Relaxed crystal structures

AlSiHSe (P-3m1), relaxed in r2SCAN+rVV10:
{"group": "P-3m1", "cell": {"a": 3.808, "c": 13.284}, "sites": [["Al", "2c", 0, 0, 0.0965], ["Se", "2d", "1/3", "2/3", 0.1805], ["Si", "2d", "1/3", "2/3", 0.5279], ["H", "2d", "1/3", "2/3", 0.6402]]}

Al6Si6B7N7Se6 (P3), relaxed in r2SCAN+rVV10:
{"group": "P3", "cell": {"a": 6.603, "c": 14.835}, "sites": [["B", "1b", "1/3", "2/3", 0], ["B", "3d", 0.476, 0.0952, -0.0001], ["B", "3d", 0.1903, 0.238, -0.0001], ["N", "1c", "2/3", "1/3", -0.0002], ["N", "3d", 0.5239, 0.9048, 0], ["N", "3d", 0.8097, 0.762, -0.0001], ["Se", "3d", 0.3336, -0.0001, 0.2353], ["Al", "3d", 0.6669, 0.0001, 0.3091], ["Si", "3d", 0.6669, 0.0001, 0.4729], ["Si", "1a", 0, 0, 0.5272], ["Si", "1b", "1/3", "2/3", 0.5268], ["Si", "1c", "2/3", "1/3", 0.527], ["Al", "1a", 0, 0, 0.691], ["Al", "1b", "1/3", "2/3", 0.6904], ["Al", "1c", "2/3", "1/3", 0.6907], ["Se", "3d", 0.3336, -0.0003, 0.7645]]}

Al6Si6B7N7Se6 (P3), relaxed in r2SCAN+rVV10:
{"group": "P3", "cell": {"a": 6.597, "c": 14.825}, "sites": [["B", "1b", "1/3", "2/3", 0], ["B", "3d", 0.4762, 0.0954, -0.0009], ["B", "3d", 0.1904, 0.238, 0.0015], ["N", "1c", "2/3", "1/3", -0.0035], ["N", "3d", 0.5239, 0.9048, -0.0002], ["N", "3d", 0.8095, 0.7618, 0.002], ["Se", "1a", 0, 0, 0.2348], ["Se", "1b", "1/3", "2/3", 0.2345], ["Se", "1c", "2/3", "1/3", 0.2347], ["Al", "3d", 0.3332, -0.0002, 0.3087], ["Si", "3d", 0.3334, -0.0001, 0.4724], ["Si", "3d", 0.6668, 0.0001, 0.5269], ["Al", "3d", 0.6668, 0, 0.6917], ["Se", "3d", 0.3335, -0.0001, 0.7661]]}

Al6Si6B7N7Se6 (P3), relaxed in r2SCAN+rVV10:
{"group": "P3", "cell": {"a": 6.593, "c": 14.851}, "sites": [["B", "1b", "1/3", "2/3", 0], ["B", "3d", 0.4762, 0.0954, -0.001], ["B", "3d", 0.1904, 0.238, 0.0015], ["N", "1c", "2/3", "1/3", -0.0037], ["N", "3d", 0.5239, 0.9048, -0.0002], ["N", "3d", 0.8095, 0.7618, 0.002], ["Se", "1a", 0, 0, 0.234], ["Se", "1b", "1/3", "2/3", 0.2339], ["Se", "1c", "2/3", "1/3", 0.234], ["Al", "3d", 0.3332, -0.0001, 0.3084], ["Si", "3d", 0.3334, 0.0001, 0.4728], ["Si", "1a", 0, 0, 0.5276], ["Si", "1b", "1/3", "2/3", 0.5274], ["Si", "1c", "2/3", "1/3", 0.5276], ["Al", "1a", 0, 0, 0.692], ["Al", "1b", "1/3", "2/3", 0.6918], ["Al", "1c", "2/3", "1/3", 0.6921], ["Se", "3d", 0.3334, -0.0003, 0.7664]]}

AlSbSiB3N3Te (P3), relaxed in r2SCAN+rVV10:
{"group": "P3", "cell": {"a": 4.28, "c": 11.911}, "sites": [["B", "3d", 0.3334, 0, 0], ["N", "3d", 0.6667, 0, 0.0002], ["Te", "1b", "1/3", "2/3", 0.3041], ["Al", "1a", 0, 0, 0.3989], ["Si", "1a", 0, 0, 0.6014], ["Sb", "1c", "2/3", "1/3", 0.6944]]}

AlSiB3N3Te (P-3), relaxed in r2SCAN:
{"group": "P-3", "cell": {"a": 4.288, "c": 18.993}, "sites": [["B", "6g", 0.3333, 0, 0.0908], ["N", "6g", 0.6666, 0, 0.0908], ["Si", "2d", "1/3", "2/3", 0.5173], ["Al", "2d", "1/3", "2/3", 0.6452], ["Te", "2c", 0, 0, 0.7055]]}

Al2WSi2O3N4 (P3m1), relaxed in r2SCAN:
{"group": "P3m1", "cell": {"a": 2.907, "c": 16.967}, "sites": [["W", "1a", 0, 0, 0], ["N", "1b", "1/3", "2/3", 0.0733], ["N", "1b", "1/3", "2/3", 0.9262], ["Si", "1b", "1/3", "2/3", 0.1767], ["Si", "1b", "1/3", "2/3", 0.8248], ["N", "1c", "2/3", "1/3", 0.2032], ["N", "1c", "2/3", "1/3", 0.7943], ["O", "1b", "1/3", "2/3", 0.3684], ["Al", "1c", "2/3", "1/3", 0.4091], ["O", "1a", 0, 0, 0.4827], ["Al", "1a", 0, 0, 0.5832], ["O", "1b", "1/3", "2/3", 0.617]]}

AlWSi2ON4F (R3m), relaxed in r2SCAN:
{"group": "R3m", "cell": {"a": 2.893, "c": 44.093}, "sites": [["W", "3a", 0, 0, 0], ["N", "3a", 0, 0, 0.3617], ["N", "3a", 0, 0, 0.3049], ["Si", "3a", 0, 0, 0.4011], ["Si", "3a", 0, 0, 0.2656], ["N", "3a", 0, 0, 0.7455], ["N", "3a", 0, 0, 0.5877], ["O", "3a", 0, 0, 0.4788], ["Al", "3a", 0, 0, 0.827], ["F", "3a", 0, 0, 0.187]]}

AlWSiON3 (P3m1), relaxed in r2SCAN:
{"group": "P3m1", "cell": {"a": 2.917, "c": 10.285}, "sites": [["W", "1a", 0, 0, 0], ["N", "1b", "1/3", "2/3", 0.1214], ["Si", "1b", "1/3", "2/3", 0.289], ["N", "1c", "2/3", "1/3", 0.3385], ["N", "1b", "1/3", "2/3", 0.8786], ["Al", "1b", "1/3", "2/3", 0.7034], ["O", "1a", 0, 0, 0.6463]]}

AlSbSiB3N3Te (P3), relaxed in r2SCAN+rVV10:
{"group": "P3", "cell": {"a": 4.281, "c": 11.919}, "sites": [["B", "1a", 0, 0, 0], ["B", "1b", "1/3", "2/3", 0.0002], ["B", "1c", "2/3", "1/3", -0.0004], ["N", "3d", 0.3333, 0, 0.0001], ["Te", "1b", "1/3", "2/3", 0.3044], ["Al", "1a", 0, 0, 0.3991], ["Si", "1a", 0, 0, 0.6015], ["Sb", "1c", "2/3", "1/3", 0.6943]]}

Al2WSiON4 (P3m1), relaxed in r2SCAN:
{"group": "P3m1", "cell": {"a": 2.95, "c": 12.571}, "sites": [["W", "1a", 0, 0, 0], ["N", "1b", "1/3", "2/3", 0.0988], ["Si", "1b", "1/3", "2/3", 0.2353], ["N", "1c", "2/3", "1/3", 0.2763], ["N", "1b", "1/3", "2/3", 0.9017], ["Al", "1b", "1/3", "2/3", 0.7575], ["N", "1a", 0, 0, 0.6978], ["Al", "1a", 0, 0, 0.5531], ["O", "1b", "1/3", "2/3", 0.5096]]}

Al2WSiON4 (P3m1), relaxed in r2SCAN+rVV10:
{"group": "P3m1", "cell": {"a": 2.947, "c": 12.414}, "sites": [["W", "1a", 0, 0, 0], ["N", "1b", "1/3", "2/3", 0.1], ["Si", "1b", "1/3", "2/3", 0.238], ["N", "1c", "2/3", "1/3", 0.2798], ["N", "1b", "1/3", "2/3", 0.9006], ["Al", "1b", "1/3", "2/3", 0.7545], ["N", "1a", 0, 0, 0.6943], ["Al", "1a", 0, 0, 0.5477], ["O", "1b", "1/3", "2/3", 0.504]]}

Al2WSiON4 (P63mc), relaxed in r2SCAN+rVV10:
{"group": "P6_3mc", "cell": {"a": 2.952, "c": 24.279}, "sites": [["W", "2b", "1/3", "2/3", 0.75], ["N", "2a", 0, 0, 0.3011], ["Si", "2a", 0, 0, 0.3715], ["N", "2b", "1/3", "2/3", 0.3932], ["N", "2a", 0, 0, 0.1993], ["Al", "2a", 0, 0, 0.1244], ["N", "2b", "1/3", "2/3", 0.594], ["Al", "2b", "1/3", "2/3", 0.5187], ["O", "2a", 0, 0, 0.4978]]}

Al2WSiON4 (P3m1), relaxed in r2SCAN+rVV10:
{"group": "P3m1", "cell": {"a": 2.914, "c": 11.981}, "sites": [["W", "1a", 0, 0, 0], ["N", "1b", "1/3", "2/3", 0.1106], ["Al", "1c", "2/3", "1/3", 0.2255], ["N", "1a", 0, 0, 0.2978], ["Si", "1a", 0, 0, 0.4406], ["N", "1b", "1/3", "2/3", 0.4868], ["N", "1b", "1/3", "2/3", 0.8963], ["Al", "1b", "1/3", "2/3", 0.7443], ["O", "1a", 0, 0, 0.7009]]}
